Relaxed structures: amorphous SiO2/HfO2 with an oxide layer of 75% Be and 25% Nb

Each slab has the added oxide between SiO2 below and HfO2 above. Learned potentials melted, quenched and relaxed it. DFT then relaxed only its middle, for up to 12 steps.

A slab (Be6Hf24Nb2O107Si24), relaxed in r2SCAN:
163
Lattice="10.5 0 0 0 10.5 0 0 0 28" pbc="T T F"
O 8.869 8.301 5.159
O 10.175 5.834 5.28
O 0.759 0.532 5.416
O 6.502 7.397 5.406
O 6.655 10.052 5.409
O 6.299 2.237 5.545
O 0.396 3.266 5.461
O 8.28 4 5.56
O 0.887 8.255 5.72
Si 10.03 7.358 5.846
Si 7.415 8.677 5.803
Si 9.808 4.388 5.954
O 5.803 4.938 5.958
Si 6.811 3.659 6.152
Si 0.844 1.93 6.266
Si 6.358 0.833 6.39
Si 0.954 9.727 6.402
Si 6.037 6.415 6.601
O 2.39 1.992 6.83
O 4.859 0.7 7.106
O 2.43 9.941 7.07
O 4.779 7.23 7.243
O 7.738 0.859 7.288
O 9.678 7.114 7.41
O 7.6 8.695 7.445
O 10.159 9.803 7.424
Si 3.263 0.778 7.54
O 10.222 1.77 7.466
O 9.866 4.404 7.569
O 6.827 3.411 7.748
O 7.197 6.24 7.76
Si 9.21 0.554 7.935
Si 8.287 7.394 8.178
O 2.878 5.903 8.31
O 1.569 3.647 8.571
O 4.265 3.652 8.567
Si 3.914 7.117 8.586
Si 0.062 4.124 8.951
Si 2.913 4.433 8.988
O 3.249 0.889 9.115
Si 5.886 3.527 9.068
O 3.063 8.368 9.121
O 8.807 0.372 9.515
O 8.66 7.6 9.722
O 9.727 3.032 9.795
O 6.546 4.838 9.773
O 4.906 6.758 9.825
O 0.293 5.315 10.088
O 5.879 2.473 10.292
O 0.767 8.12 10.405
O 1.095 1.365 10.525
Si 2.638 0.901 10.592
O 2.714 4.585 10.622
Si 2.373 8.44 10.597
Si 5.786 5.821 10.785
Si 9.738 8.014 10.862
Si 8.542 0.263 11.126
Si 10.436 2.324 11.071
O 2.587 9.916 11.196
Si 1.28 4.826 11.322
O 3.549 1.87 11.454
O 3.014 7.424 11.631
O 9.286 9.392 11.559
O 6.773 6.662 11.725
O 7.071 0.166 11.824
O 9.303 1.503 11.845
O 4.969 4.782 11.767
O 0.613 3.493 11.97
Nb 5.027 2.93 12.08
O 9.51 7.007 12.152
O 1.305 5.821 12.622
Be 2.331 7.016 12.868
Be 10.422 6.262 13.152
O 6.613 3.053 13.287
Hf 7.739 7.005 13.346
Si 6.748 10.345 13.425
O 4.007 2.956 13.619
O 6.911 8.733 13.698
O 5.327 0.522 13.844
O 2.014 7.842 14.115
O 7.896 0.528 14.353
O 6.96 5.504 14.351
O 9.588 5.994 14.378
Si 6.807 3.935 14.62
O 1.561 0.44 14.664
Hf 4.551 1.867 15.203
Nb 1.327 9.188 15.17
O 0.213 3.221 15.434
O 10.07 8.857 15.424
O 8.01 3.26 15.571
O 5.609 3.702 15.735
O 2.891 3.223 15.915
Hf 9.809 4.813 15.947
Hf 8.069 1.167 16.152
Hf 1.383 1.857 16.201
O 3.454 0.852 16.549
O 10.036 0.888 16.639
O 6.024 1.258 16.612
O 0.892 5.528 16.939
O 8.115 5.213 17.129
O 1.518 9.316 17.104
O 7.911 9.76 17.112
O 4.349 5.785 17.466
Hf 9.869 9.522 17.523
Hf 6.663 3.665 17.627
Hf 3.237 4.095 17.647
O 4.346 9.158 17.93
Hf 4.628 0.723 18.235
O 7.892 2.23 18.199
O 1.713 2.409 18.183
O 4.76 2.909 18.244
Be 2.72 9.222 18.219
Be 6.88 9.317 18.204
O 9.753 7.67 18.334
O 6.597 7.819 18.563
Hf 0.967 6.407 18.723
Hf 4.545 7.236 18.734
Hf 8.113 6.395 18.752
O 2.552 7.768 18.876
O 6.413 0.005 19.118
O 6.513 5.049 19.143
O 2.668 0.141 19.152
O 9.522 0.092 19.194
O 2.475 5.075 19.227
Be 8.199 1.088 19.251
Be 1.627 1.366 19.3
O 9.797 5.287 19.266
O 1.024 1.196 20.819
O 4.527 1.192 20.818
O 8.032 1.195 20.823
O 1.028 6.447 20.831
O 4.53 6.442 20.828
O 8.035 6.444 20.827
O 1.031 3.92 21.027
O 4.527 3.916 21.017
O 8.032 3.918 21.022
O 1.032 9.167 21.019
O 4.533 9.165 21.013
O 8.036 9.167 21.016
Hf 2.78 5.034 21.314
Hf 6.28 5.033 21.308
Hf 9.782 5.036 21.315
Hf 2.782 10.282 21.298
Hf 6.284 10.283 21.302
Hf 9.783 10.286 21.305
Hf 1.029 2.444 22.409
Hf 4.528 2.444 22.404
Hf 8.03 2.447 22.409
Hf 1.032 7.7 22.414
Hf 4.533 7.698 22.408
Hf 8.034 7.699 22.409
O 2.778 1.151 22.77
O 6.279 1.151 22.775
O 9.78 1.154 22.779
O 2.781 3.593 22.841
O 6.276 3.593 22.832
O 9.779 3.595 22.841
O 2.782 6.405 22.785
O 6.285 6.403 22.779
O 9.781 6.406 22.789
O 2.785 8.848 22.832
O 6.283 8.845 22.83
O 9.783 8.85 22.837

A slab (Be6Hf24Nb2O107Si24), relaxed in r2SCAN:
163
Lattice="10.5 0 0 0 10.5 0 0 0 28" pbc="T T F"
O 4.819 0.511 5.245
O 2.461 5.691 5.408
O 5.513 8.206 5.396
O 7.657 6.452 5.55
O 1.726 8.403 5.512
O 7.354 10.024 5.512
O 10.147 10.12 5.485
O 2.208 0.648 5.573
O 3.628 3.132 5.599
O 5.112 5.533 5.585
O 10.402 6.494 5.779
Si 5.764 9.775 5.84
Si 3.611 1.467 5.921
Si 3.704 4.766 6.011
Si 6.106 6.777 5.988
Si 1.471 6.856 6.046
Si 1.202 9.896 5.991
Si 8.765 9.824 6.329
Si 8.962 6.721 6.52
O 8.879 8.307 6.925
O 5.441 9.821 7.447
O 8.666 0.412 7.519
O 3.866 1.414 7.522
O 3.632 4.993 7.632
O 6.324 6.992 7.594
O 1.096 9.805 7.596
O 8.414 3.063 7.667
O 1.766 6.825 7.655
O 8.94 5.704 7.8
Si 5.03 0.634 8.338
Si 7.987 1.631 8.316
O 6.371 1.542 8.389
Si 3.048 6.274 8.476
Si 8.961 4.293 8.597
O 4.09 7.516 8.675
O 0.04 3.918 8.957
Si 5.729 7.526 8.967
Si 0.595 10.134 9.098
O 6.841 8.73 9.312
O 9.699 9.3 9.276
O 0.588 1.272 9.378
O 4.597 0.154 9.798
O 8.283 1.697 9.918
Si 0.541 2.78 10.029
O 8.149 4.281 10.007
O 2.735 5.724 9.988
Si 8.358 8.781 9.994
O 1.638 9.442 10.103
O 5.957 6.476 10.199
O 8.472 7.274 10.644
O 1.895 3.341 10.709
Si 8.405 2.949 10.949
O 8.212 9.858 11.179
O 9.993 2.862 11.289
Si 2.378 4.812 11.288
Si 4.475 0.284 11.422
Si 7.064 6.796 11.35
Si 1.88 9.423 11.701
O 3.932 1.707 11.786
O 3.473 9.606 11.934
O 5.9 0.105 12.173
O 1.103 0.315 12.216
O 6.5 8.074 12.182
O 7.503 3.06 12.288
O 3.624 4.265 12.274
O 1.359 5.537 12.288
Si 7.111 9.576 12.305
O 7.249 5.614 12.395
O 1.274 8.215 12.495
Be 3.413 2.716 12.671
Be 1.139 6.849 13.043
Si 7.113 4.298 13.307
Nb 0.88 1.335 13.741
Be 4.233 4.7 13.679
O 8.002 9.596 13.652
O 9.806 2.239 13.824
O 5.674 4.228 14.027
O 2.619 2.245 14.077
Be 9.69 3.653 14.367
O 8.331 4.448 14.454
O 3.132 4.995 14.681
O 0.94 6.682 14.69
O 0.75 0.174 15.089
O 0.539 4.071 15.065
Si 1.661 5.29 15.156
O 6.046 7.629 15.245
Nb 7.38 8.874 15.278
O 8.631 7.155 15.377
O 6.242 10.401 15.352
Be 2.94 2.226 15.645
Be 8.264 5.606 15.676
O 4.229 2.144 16.528
Hf 10.305 7.42 16.497
O 9.23 9.304 16.535
O 1.744 2.115 16.727
O 1.657 5.421 16.822
O 7.018 5.361 16.765
O 9.536 5.367 16.78
O 9.638 2.038 16.924
O 4.248 8.984 16.946
O 4.437 5.537 17.015
O 1.241 8.886 17.024
Hf 0.246 0.248 17.118
O 6.735 2.075 17.062
Hf 5.548 0.272 17.176
Hf 5.543 3.795 17.225
Hf 5.438 7.297 17.24
Hf 0.235 3.725 17.275
O 6.782 8.97 17.268
O 9.322 7.333 18.339
Hf 2.789 8.936 18.397
Hf 2.94 2.02 18.454
Hf 8.176 2.009 18.46
Hf 8.184 5.52 18.469
Hf 2.935 5.591 18.486
O 4.014 0.352 18.574
Hf 8.262 9.056 18.564
O 9.344 0.245 18.675
O 4.086 3.692 18.652
O 9.293 3.773 18.735
O 1.495 0.334 18.792
O 4.046 7.295 18.76
O 6.8 0.303 18.915
O 1.512 3.739 18.872
O 6.755 3.853 18.898
O 6.777 7.104 18.904
O 1.593 7.171 18.936
O 2.673 1.998 20.561
O 7.926 1.999 20.578
O 2.669 5.497 20.56
O 7.921 5.502 20.578
O 2.675 9.011 20.562
O 7.93 9.008 20.579
O 0.144 1.998 20.765
O 5.4 2.001 20.771
O 0.141 5.497 20.761
O 5.395 5.502 20.764
O 0.147 9 20.766
O 5.401 9.003 20.77
Hf 1.261 0.25 21.047
Hf 1.257 3.748 21.044
Hf 1.256 7.249 21.043
Hf 6.515 0.252 21.064
Hf 6.511 3.751 21.061
Hf 6.51 7.251 21.061
Hf 3.919 5.5 22.149
Hf 3.923 9.003 22.149
Hf 3.92 2 22.151
Hf 9.178 1.996 22.161
Hf 9.175 5.496 22.16
Hf 9.18 8.998 22.161
O 2.63 0.255 22.522
O 7.884 0.251 22.54
O 7.88 3.75 22.534
O 2.626 3.752 22.518
O 2.627 7.252 22.512
O 7.881 7.251 22.535
O 10.327 0.247 22.582
O 5.07 0.25 22.583
O 10.323 3.747 22.579
O 5.066 3.753 22.579
O 10.323 7.245 22.577
O 5.066 7.251 22.58

A slab (Be6Hf24Nb2O107Si24), relaxed in r2SCAN:
163
Lattice="10.5 0 0 0 10.5 0 0 0 28" pbc="T T F"
O 3.032 5.545 5.189
O 1.016 7.548 5.223
O 3.666 2.724 5.266
O 10.329 9.98 5.414
O 8.821 7.913 5.49
O 6.169 8.656 5.614
O 4.324 0.111 5.65
O 1.853 0.997 5.797
O 9.912 2.078 5.91
O 6.963 6.157 5.854
Si 2.386 6.914 5.871
O 3.54 8.05 5.851
Si 10.304 8.427 5.892
Si 3.625 4.202 5.955
Si 3.38 1.358 6.117
Si 0.332 0.782 6.233
Si 7.364 7.682 6.157
Si 4.714 9.126 6.195
O 7.902 3.769 6.342
O 5.187 4.408 6.323
O 10.488 4.592 6.634
Si 6.7 4.818 6.7
Si 9.413 3.357 6.778
O 2.556 3.998 7.179
O 1.871 6.428 7.355
O 10.494 8.426 7.522
Si 1.29 4.928 7.59
O 3.558 1.579 7.724
O 0.295 0.471 7.836
O 7.48 7.823 7.757
O 4.841 9.188 7.796
O 9.469 2.91 8.338
O 6.757 5.049 8.311
Si 10.331 9.633 8.612
O 4.723 3.605 8.938
Si 4.237 2.075 9.086
O 0.823 4.654 9.114
O 8.792 9.606 9.077
Si 7.701 8.416 9.246
O 5.353 0.937 9.318
Si 5.041 9.824 9.27
Si 10.33 3.453 9.579
Si 5.96 4.471 9.6
O 6.416 9.211 9.819
O 0.664 9.369 9.969
O 0.707 2.205 10.06
O 3.902 9.405 10.3
O 3.297 2.092 10.408
O 7.81 7.261 10.358
O 5.526 5.714 10.489
O 6.88 3.51 10.597
O 9.463 3.938 10.831
Be 6.385 6.924 10.836
Si 1.875 1.93 11.097
Si 0.444 9.927 11.478
O 9.523 0.105 11.696
O 1.664 0.482 11.709
Si 8.09 3.693 11.667
Be 4.368 8.989 11.651
O 5.381 7.682 11.882
Be 8.415 0.854 12.268
O 1.795 3.054 12.328
O 3.716 5.201 12.517
O 8.253 2.367 12.642
O 8.036 5.018 12.597
O 0.664 8.761 12.581
Si 4.372 6.698 12.692
O 3.101 7.742 12.712
O 4.748 10.131 12.747
O 7.458 0.207 13.421
O 0.907 6.357 13.462
Si 1.623 7.843 13.492
Nb 2.944 3.829 13.57
Be 3.893 0.766 13.7
O 4.297 2.617 13.674
Hf 9.465 5.87 13.653
Si 5.991 10.162 13.772
O 2.479 0.633 14.134
O 5.098 6.536 14.153
O 8.665 7.453 14.474
O 10.385 1.739 14.606
O 5.213 0.729 14.793
O 6.206 9.013 14.935
Si 1.397 1.351 15.043
Hf 8.435 1.639 14.958
O 9.633 4.476 14.965
O 1.926 8.418 14.96
Be 5.21 2.326 15.08
O 2.022 2.905 15.227
O 6.694 2.873 15.173
O 3.186 5.048 15.193
O 9.306 10.2 15.38
Si 4.334 6.163 15.5
Nb 8.161 8.851 15.621
Be 5.645 10.228 16.067
O 3.888 7.408 16.405
O 7.151 0.253 16.451
O 1.466 0.49 16.469
O 4.529 2.743 16.55
O 5.195 5.399 16.647
O 1.087 5.341 16.833
Hf 2.51 8.998 16.826
O 8.549 2.516 16.938
Hf 9.806 4.319 16.915
O 7.924 5.193 16.92
O 4.37 10.189 16.927
Hf 6.441 3.758 17.007
Hf 2.555 3.794 17.086
O 8.466 8.083 17.242
O 0.762 8.263 17.475
O 0.661 2.94 17.574
Hf 7.816 0.958 18.308
Hf 4.506 1.148 18.315
Hf 1.083 1.139 18.391
O 6.303 2.37 18.422
Hf 7.762 6.547 18.421
Hf 1.194 6.627 18.394
Hf 4.573 6.628 18.377
O 6.166 7.698 18.431
O 2.867 2.376 18.484
O 2.918 7.761 18.598
O 2.879 5.154 18.688
O 9.761 5.53 18.74
O 9.728 0.319 18.776
O 2.665 10.407 18.811
O 6.242 5.128 18.877
O 6.223 10.442 18.924
O 0.997 1.143 20.492
O 4.504 1.145 20.487
O 8.007 1.139 20.496
O 0.993 6.391 20.492
O 4.503 6.39 20.488
O 7.999 6.39 20.492
O 0.997 3.866 20.681
O 4.5 3.869 20.681
O 7.998 3.862 20.681
O 1.002 9.118 20.683
O 4.505 9.12 20.672
O 8.008 9.115 20.683
Hf 2.748 4.987 20.974
Hf 6.252 4.987 20.975
Hf 9.747 4.985 20.974
Hf 2.754 10.238 20.97
Hf 6.258 10.238 20.97
Hf 9.754 10.238 20.981
Hf 1 2.402 22.073
Hf 4.502 2.403 22.07
Hf 8 2.401 22.076
Hf 0.998 7.652 22.073
Hf 4.501 7.655 22.065
Hf 8.001 7.65 22.074
O 2.756 1.114 22.438
O 6.252 1.114 22.439
O 2.749 6.366 22.438
O 6.252 6.364 22.444
O 9.749 6.361 22.444
O 9.755 1.113 22.453
O 2.749 3.555 22.501
O 6.249 3.555 22.505
O 9.748 3.553 22.501
O 2.755 8.805 22.495
O 6.249 8.806 22.496
O 9.751 8.803 22.509

A slab (Be6Hf24Nb2O107Si24), relaxed in r2SCAN:
163
Lattice="10.5 0 0 0 10.5 0 0 0 28" pbc="T T F"
O 9.397 2.346 5.159
O 0.727 4.237 5.192
O 8.346 4.826 5.166
O 1.41 1.772 5.628
Si 9.644 3.925 5.561
O 10.32 10.194 5.65
O 3.377 3.662 5.836
O 6.551 6.678 5.772
Si 10.37 1.303 5.945
Si 1.814 3.294 6.039
O 2.364 9.515 6.154
Si 7.235 5.285 6.282
O 6.019 4.172 6.427
O 4.699 8.564 6.378
Si 0.819 9.331 6.604
O 4.219 6.012 6.697
Si 4.443 4.417 6.82
Si 5.361 7.169 6.764
O 0.429 7.787 6.933
O 9.6 4.135 7.147
Si 3.451 9.07 7.282
O 9.992 1.498 7.526
O 1.483 3.366 7.637
O 7.773 5.666 7.792
O 2.749 7.837 8.12
O 0.869 9.965 8.104
O 4.112 3.984 8.345
Si 0.24 4.218 8.266
Si 1.226 7.245 8.281
O 5.928 7.349 8.292
O 4.053 10.207 8.285
O 0.948 5.666 8.377
Si 10.428 0.563 8.78
Si 7.173 6.621 8.988
O 9.161 10.185 9.366
O 8.316 7.659 9.486
O 10.268 3.88 9.741
Si 3.999 0.336 9.777
Si 4.572 3.392 9.804
O 0.836 7.603 9.83
O 3.784 1.963 9.912
O 0.512 1.409 9.988
O 5.535 0.106 10.236
O 6.171 3.058 10.166
O 6.45 5.935 10.268
Si 8.705 8.986 10.35
O 4.022 7.286 10.614
O 3.055 9.925 10.668
Si 10.273 2.635 10.771
O 4.254 4.61 10.838
O 8.668 2.312 10.91
Be 3.067 8.421 10.854
Si 4.983 6.085 11.018
O 7.487 9.427 11.3
Si 7.198 2.759 11.379
Si 0.475 7.523 11.421
O 9.795 8.633 11.498
Si 6.255 10.366 11.614
O 1.868 8.218 12.018
O 0.521 2.85 12.126
O 6.67 1.391 12.185
O 0.142 6.271 12.339
O 7.321 3.881 12.565
O 5.381 6.37 12.585
O 5.508 9.956 12.984
O 2.695 0.559 13.375
Be 0.255 2.93 13.592
O 3.359 5.24 13.68
Hf 2.226 9.15 13.713
Be 10.249 5.796 13.772
O 9.67 4.14 13.924
Si 4.433 6.473 13.866
Si 8.077 3.752 14.015
O 3.608 7.86 14.113
O 4.771 2.326 14.165
O 8.086 10.08 14.249
Hf 6.129 0.817 14.305
Be 8.815 0.986 14.263
O 10.27 1.48 14.311
O 7.822 2.15 14.4
O 1.85 3.178 14.435
O 0.378 8.929 14.388
O 9.128 6.799 14.619
Nb 3.148 1.661 14.765
Si 2.327 4.717 14.763
O 1.075 5.728 14.946
Nb 9.168 8.668 15.121
O 5.256 6.184 15.212
O 7.512 4.611 15.25
O 4.504 0.115 15.377
O 1.686 0.453 15.79
Si 0.189 1.038 15.84
O 9.489 0.021 16.317
O 2.962 4.721 16.301
Hf 8.403 5.871 16.469
O 7.976 8.098 16.508
O 6.436 1.48 16.817
O 3.423 2.078 16.785
O 0.065 2.318 16.823
O 0.019 7.624 16.766
O 3.212 7.134 17.003
O 10.131 5.039 17.143
Hf 4.809 5.813 17.058
Hf 1.361 6.05 17.098
Hf 4.716 0.502 17.34
O 6.695 6.282 17.432
O 8.164 4.088 18.036
O 5.318 9.208 17.998
Be 9.197 0.285 18.087
O 5.046 4.059 18.077
O 2.927 10.132 18.095
Be 1.615 0.433 18.233
Hf 6.774 2.744 18.355
Hf 10.121 3.38 18.383
Hf 6.963 8.069 18.444
O 0.268 10.256 18.374
Hf 3.157 3.166 18.456
O 1.599 4.445 18.525
Hf 3.431 8.292 18.585
Hf 10.131 8.39 18.581
O 8.375 9.539 18.613
O 8.662 1.688 18.849
O 1.505 7.289 18.932
O 4.951 1.688 19.021
O 1.67 1.804 18.98
O 4.953 6.944 19.01
O 8.658 6.971 19.01
O 3.295 2.957 20.625
O 6.795 2.958 20.626
O 10.289 2.961 20.628
O 3.294 8.208 20.637
O 6.795 8.21 20.639
O 10.287 8.212 20.64
O 3.296 0.43 20.823
O 6.797 0.43 20.826
O 10.296 0.432 20.826
O 3.297 5.683 20.829
O 6.798 5.683 20.831
O 10.297 5.685 20.833
Hf 1.546 1.546 21.109
Hf 5.048 1.545 21.109
Hf 8.546 1.548 21.111
Hf 1.546 6.798 21.123
Hf 5.048 6.797 21.122
Hf 8.546 6.801 21.126
Hf 3.297 4.208 22.211
Hf 6.798 4.207 22.214
Hf 10.297 4.209 22.215
Hf 3.296 9.463 22.218
Hf 6.796 9.463 22.22
Hf 10.295 9.465 22.221
O 1.547 0.11 22.64
O 5.045 0.11 22.64
O 8.546 0.112 22.643
O 1.545 2.915 22.579
O 5.046 2.914 22.581
O 8.545 2.915 22.586
O 1.55 5.356 22.645
O 5.047 5.354 22.644
O 8.548 5.356 22.647
O 1.543 8.169 22.593
O 5.045 8.168 22.594
O 8.543 8.169 22.601

A slab (Be6Hf24Nb2O107Si24), relaxed in r2SCAN:
163
Lattice="10.5 0 0 0 10.5 0 0 0 28" pbc="T T F"
O 9.19 0.723 5.118
O 6.332 1.3 5.098
O 3.861 0.31 5.261
O 1.359 10.039 5.344
O 3.289 8.157 5.525
O 3.444 5.372 5.677
Si 7.74 1.018 5.872
Si 2.856 9.693 5.907
Si 10.483 0.13 5.99
Si 4.929 1.329 5.952
O 4.402 2.863 6.032
Si 3.821 6.833 6.304
O 5.456 6.79 6.321
Si 3.469 4.04 6.627
O 7.414 4.981 6.591
O 1.947 3.514 6.677
O 8.003 7.577 6.687
O 7.447 10.14 6.654
O 9.841 3.925 6.825
O 0.426 1.409 6.86
O 7.867 2.301 6.859
O 9.927 9.384 6.863
Si 6.879 6.454 7.016
Si 0.567 2.962 7.251
Si 8.284 3.799 7.286
Si 8.409 9.022 7.292
O 5.157 0.792 7.485
O 3.045 9.826 7.537
O 3.082 6.84 7.782
O 3.98 4.497 8.132
O 5.314 8.679 8.305
Si 4.472 10.071 8.311
O 6.716 6.516 8.635
O 0.556 2.949 8.869
O 8.104 3.951 8.878
O 8.279 9.181 8.884
Si 3.449 5.811 8.974
Si 5.756 7.532 9.433
O 4.103 10.46 9.845
O 2.228 5.383 9.921
O 4.491 6.635 9.918
O 8.997 6.087 10.093
Si 0.629 2.27 10.299
Si 8.144 4.73 10.278
O 1.797 1.158 10.368
O 9.7 1.537 10.544
Si 8.038 8.985 10.469
O 6.625 8.171 10.633
O 6.72 4.927 10.944
Si 3.073 0.423 11.01
O 6.992 2.322 11.017
O 9.329 8.332 11.208
O 7.794 10.378 11.214
Si 8.248 1.399 11.296
O 1.081 3.468 11.33
Si 1.554 5.03 11.344
Be 6.184 3.587 11.376
O 9.107 3.971 11.446
Si 9.478 6.743 11.509
O 0.5 6.2 11.729
O 2.531 9.678 11.917
O 3.876 1.379 12.034
O 5.063 3.713 12.399
O 2.62 5.098 12.568
O 8.563 6.356 12.75
O 4.113 7.505 12.806
O 8.735 1.775 12.871
Si 9.02 3.403 12.937
Be 3.764 6.039 13.026
Si 4.386 2.48 13.095
Be 7.476 5.604 13.452
Nb 3.112 8.829 13.531
O 7.713 4.018 13.694
O 10.232 3.358 14.05
O 3.134 2.904 14.104
Be 2.653 4.416 14.081
O 5.303 1.732 14.267
O 1.686 0.633 14.49
O 3.877 5.543 14.506
O 6.535 6.357 14.517
O 4.122 9.908 14.612
O 2.107 7.8 14.747
Hf 10.437 1.341 14.997
O 8.395 0.751 15.23
Hf 7.054 2.513 15.173
O 1.544 4.922 15.192
Be 5.307 5.482 15.276
O 8.033 8.627 15.272
Hf 3.404 1.153 15.409
O 8.933 6.122 15.465
Si 7.617 7.078 15.546
O 5.912 4.079 15.653
Hf 10.103 4.647 15.845
O 10.298 9.883 15.992
Nb 2.67 6.293 16.078
Si 8.638 9.873 16.101
O 8.686 3.278 16.227
O 0.512 2.101 16.657
O 4.447 5.764 16.768
O 0.579 7.186 16.888
O 6.575 1.977 17.032
O 3.924 2.413 17.015
O 6.93 7.068 16.976
O 2.792 0.122 17.103
O 3.188 7.902 17.087
Hf 1.413 9.035 17.231
Hf 5.423 3.816 17.626
O 8.115 10.131 17.609
Be 8.651 3.627 17.875
O 10.037 4.615 17.886
O 2.218 5.507 17.877
O 7.355 4.452 18.158
Hf 0.241 1.532 18.616
O 0.542 10.142 18.577
Hf 6.936 0.88 18.664
Hf 3.728 1.192 18.657
Hf 0.282 6.339 18.689
Hf 3.799 6.691 18.732
O 5.258 10.435 18.661
Hf 7.027 6.355 18.784
O 8.859 2.326 18.976
O 5.152 5.188 19.063
O 8.944 7.14 19.118
O 1.961 2.269 19.218
O 5.361 2.436 19.224
O 1.84 7.73 19.211
O 5.465 7.695 19.246
O 0.148 1.202 20.848
O 3.644 1.203 20.849
O 7.147 1.202 20.849
O 0.148 6.453 20.852
O 3.646 6.452 20.853
O 7.144 6.454 20.853
O 0.145 3.724 21.041
O 3.646 3.724 21.045
O 7.146 3.724 21.043
O 0.146 8.973 21.043
O 3.649 8.976 21.042
O 7.145 8.974 21.046
Hf 1.895 2.606 21.333
Hf 5.396 2.607 21.333
Hf 8.896 2.606 21.333
Hf 1.897 7.856 21.336
Hf 5.395 7.855 21.339
Hf 8.896 7.856 21.337
Hf 0.146 5.189 22.431
Hf 3.645 5.19 22.434
Hf 7.146 5.19 22.432
Hf 0.147 10.441 22.429
Hf 3.647 10.441 22.431
Hf 7.147 10.44 22.432
O 1.895 1.23 22.806
O 5.397 1.224 22.801
O 8.896 1.226 22.802
O 1.896 6.481 22.809
O 5.393 6.475 22.808
O 8.896 6.477 22.806
O 1.893 4.039 22.86
O 5.397 4.035 22.862
O 8.896 4.037 22.86
O 1.897 9.29 22.859
O 5.395 9.284 22.867
O 8.897 9.286 22.864

A slab (Be6Hf24Nb2O107Si24), relaxed in r2SCAN:
163
Lattice="10.5 0 0 0 10.5 0 0 0 28" pbc="T T F"
O 3.067 4.83 5.148
O 4.667 7.1 5.216
O 5.625 4.54 5.268
O 2.52 8.545 5.343
O 5.421 1.825 5.529
O 1.335 2.779 5.558
O 0.708 10.421 5.601
Si 4.436 5.567 5.662
O 0.04 7.7 5.678
O 4.965 9.688 5.661
O 9.241 5.176 5.789
O 3.071 0.876 6.05
O 7.597 3.036 6.027
Si 4.02 8.399 5.953
Si 5.995 3.208 6.133
Si 1.106 8.886 6.061
Si 1.522 1.25 6.164
Si 2.011 4.146 6.19
Si 4.64 0.647 6.295
Si 10.241 6.297 6.456
O 1.077 5.396 6.644
Si 8.636 4.002 6.758
O 4.352 5.691 7.283
O 9.753 3.099 7.499
O 2.792 3.655 7.543
O 3.855 8.33 7.582
O 1.115 1.322 7.709
O 5.402 3.393 7.657
O 1.316 8.785 7.687
O 5.012 0.699 7.879
O 7.817 4.798 7.914
O 9.558 6.74 7.875
Si 4.153 4.334 8.142
Si 10.461 2.067 8.517
Si 2.661 8.774 8.605
Si 8.626 5.834 8.844
O 9.268 1.054 8.987
O 7.328 6.899 9.219
O 3.127 10.14 9.344
Si 4.67 0.189 9.35
O 4.236 4.252 9.735
O 2.478 7.62 9.704
O 5.578 9.359 9.682
O 0.784 2.531 9.836
O 8.08 9.251 9.782
Si 6.827 8.285 9.917
O 9.334 5.46 10.245
Si 9.042 10.485 10.204
O 4.737 1.531 10.29
O 10.415 9.824 10.621
Si 4.309 3.031 10.836
Si 1.446 2.114 11.271
Si 2.252 7.384 11.274
O 8.238 0.777 11.386
O 2.816 2.95 11.43
O 1.054 6.337 11.431
O 6.258 7.655 11.369
O 1.872 0.588 11.746
Si 9.983 5.983 11.665
O 3.697 6.783 11.808
Be 0.725 9.824 11.878
O 5.282 3.593 12.005
O 2.028 8.748 12.105
O 0.314 2.468 12.328
Si 5.17 7.008 12.283
O 9.253 7.278 12.323
Be 2.79 10.093 12.505
O 9.865 4.808 12.756
Si 7.587 0.654 12.869
O 6.111 1.303 12.91
O 7.583 9.594 13.336
O 10.415 9.914 13.318
O 5.542 6.597 13.718
O 3.741 10.237 13.69
Nb 5.612 2.942 13.822
Hf 10.436 1.417 13.92
O 8.459 1.533 13.919
Hf 9.032 8.432 13.893
Si 0.016 4.74 14.245
O 1.599 5.04 14.279
O 3.988 3.592 14.419
O 2.052 1.554 14.485
O 6.745 4.158 14.608
O 0.06 3.247 14.993
O 9.677 5.727 15.168
O 7.798 7.502 15.333
Nb 3.429 0.486 15.373
O 5.29 1.603 15.393
Hf 2.25 3.476 15.371
Hf 6.47 6.016 15.444
O 10.237 8.374 15.716
O 10.31 0.497 15.833
O 2.146 9.618 15.902
Si 0.591 9.626 16.303
O 2.825 1.851 16.801
O 5.098 6.245 16.824
Hf 9.343 6.772 16.849
O 4.542 10.328 16.964
O 7.61 0.061 17.093
O 2.511 4.475 17.095
O 7.685 5.466 17.053
Hf 6.054 1.381 17.26
Hf 9.454 1.221 17.567
O 7.922 2.562 17.645
O 0.625 6.359 17.728
O 0.329 9.828 17.883
O 0.431 2.506 17.998
O 5.532 3.177 18.131
Be 5.628 6.779 18.156
Be 2.173 1.846 18.266
O 8.567 7.894 18.301
Be 1.831 6.983 18.445
Hf 3.947 4.343 18.582
Hf 7.479 4.283 18.619
O 5.69 8.252 18.629
Hf 0.864 4.389 18.652
O 2.36 8.393 18.742
Hf 4.071 9.515 18.723
Hf 7.511 9.41 18.76
O 9.371 4.92 19.024
O 2.397 0.404 19.13
O 5.801 0.38 19.125
Be 1.31 9.634 19.08
O 2.545 3.092 19.205
O 5.827 5.59 19.171
O 2.482 5.787 19.232
O 9.034 0.383 19.267
O 0.63 4.428 20.821
O 4.127 4.426 20.822
O 7.627 4.427 20.82
O 0.628 9.678 20.819
O 4.127 9.676 20.82
O 7.628 9.677 20.817
O 0.63 1.705 21.013
O 4.129 1.704 21.014
O 7.628 1.704 21.013
O 0.629 6.954 21.014
O 4.128 6.953 21.017
O 7.63 6.953 21.013
Hf 2.378 0.591 21.304
Hf 5.878 0.591 21.303
Hf 9.379 0.592 21.302
Hf 2.378 5.84 21.306
Hf 5.878 5.84 21.305
Hf 9.379 5.84 21.304
Hf 0.629 3.176 22.403
Hf 4.129 3.176 22.405
Hf 7.629 3.176 22.404
Hf 0.629 8.428 22.404
Hf 4.13 8.426 22.404
Hf 7.629 8.426 22.401
O 2.38 2.029 22.828
O 5.879 2.03 22.828
O 9.378 2.029 22.827
O 2.376 4.471 22.78
O 5.878 4.472 22.779
O 9.378 4.47 22.777
O 2.379 7.28 22.829
O 5.88 7.281 22.827
O 9.379 7.279 22.829
O 2.376 9.721 22.777
O 5.879 9.722 22.776
O 9.377 9.72 22.774
